Relaxed surfaces of GaCTi3 (Pm-3m)

Miller indices refer to the conventional cell with roughly a = 4.1 Å. A slab's termination, or an adsorbate's site, needn't be the most stable one. Unless it was free, the lattice is the bulk crystal's, which may come from another functional.

A (100) slab (4 C, 4 Ga and 12 Ti atoms), relaxed in r2SCAN with the first 10 atoms held:
20
Lattice="4.146 0 0 0 4.146 0 0 0 29.2111" pbc="T T F"
Ga 0 0 11.496
Ti 2.073 2.073 11.496
Ti 2.073 0 13.569
Ti 0 2.073 13.569
C 2.073 2.073 13.569
Ga 0 0 15.642
Ti 2.073 2.073 15.642
Ti 2.073 0 17.715
Ti 0 2.073 17.715
C 2.073 2.073 17.715
Ti 2.073 2.073 7.389
Ga 0 0 7.538
Ti 2.073 0 9.45
Ti 0 2.073 9.45
C 2.073 2.073 9.42
Ga 0 0 19.797
Ti 2.073 2.073 19.784
Ti 2.073 0 21.697
Ti 0 2.073 21.697
C 2.073 2.073 22.026

A (110) slab (5 C, 5 Ga and 15 Ti atoms), relaxed in r2SCAN with the first 13 atoms held:
25
Lattice="4.146 0 0 0 5.8634 0 0 0 29.3584" pbc="T T F"
Ga 0 0 11.748
Ti 0 2.932 11.748
C 2.073 2.932 11.748
Ti 2.073 1.466 13.213
Ti 2.073 4.398 13.213
Ti 0 0 14.679
C 2.073 0 14.679
Ga 0 2.932 14.679
Ti 2.073 1.466 16.145
Ti 2.073 4.398 16.145
Ga 0 0 17.611
Ti 0 2.932 17.611
C 2.073 2.932 17.611
Ti 2.073 4.173 7.736
C 2.073 0.044 8.627
Ti 0 0.097 8.881
Ga 0 3.109 8.992
Ti 2.073 1.609 10.093
Ti 2.073 4.54 10.383
Ti 2.073 4.54 18.975
Ti 2.073 1.609 19.265
Ga 0 3.109 20.367
Ti 0 0.097 20.477
C 2.073 0.044 20.731
Ti 2.073 4.173 21.623

A (310) slab (8 C, 8 Ga and 24 Ti atoms), relaxed in r2SCAN with the first 18 atoms held:
40
Lattice="4.146 0 0 0 13.1109 0 0 0 25.1887" pbc="T T F"
Ti 0 3.933 10.628
C 2.073 3.933 10.628
Ga 0 10.489 10.628
Ti 2.073 1.967 11.283
Ti 2.073 8.522 11.283
Ti 0 0 11.939
C 2.073 0 11.939
Ga 0 6.555 11.939
Ti 2.073 4.589 12.594
Ti 2.073 11.144 12.594
Ga 0 2.622 13.25
Ti 0 9.178 13.25
C 2.073 9.178 13.25
Ti 2.073 0.656 13.905
Ti 2.073 7.211 13.905
Ti 0 5.244 14.561
C 2.073 5.244 14.561
Ga 0 11.8 14.561
Ti 2.073 0.592 7.526
C 2.073 11.795 7.822
Ga 0 5.227 8.287
Ti 0 11.878 8.261
Ti 2.073 3.415 8.642
Ti 2.073 9.947 8.793
Ti 0 7.914 9.244
C 2.073 7.909 9.245
Ga 0 1.346 9.297
Ti 2.073 5.92 9.828
Ti 2.073 12.467 9.972
Ti 2.073 3.248 15.126
Ti 2.073 9.64 15.3
Ga 0 7.795 15.75
Ti 0 1.35 15.766
C 2.073 1.289 15.971
Ti 2.073 12.351 16.387
Ti 2.073 5.917 16.465
Ga 0 3.939 16.997
Ti 0 10.273 17.048
C 2.073 10.557 17.226
Ti 2.073 2.379 17.641
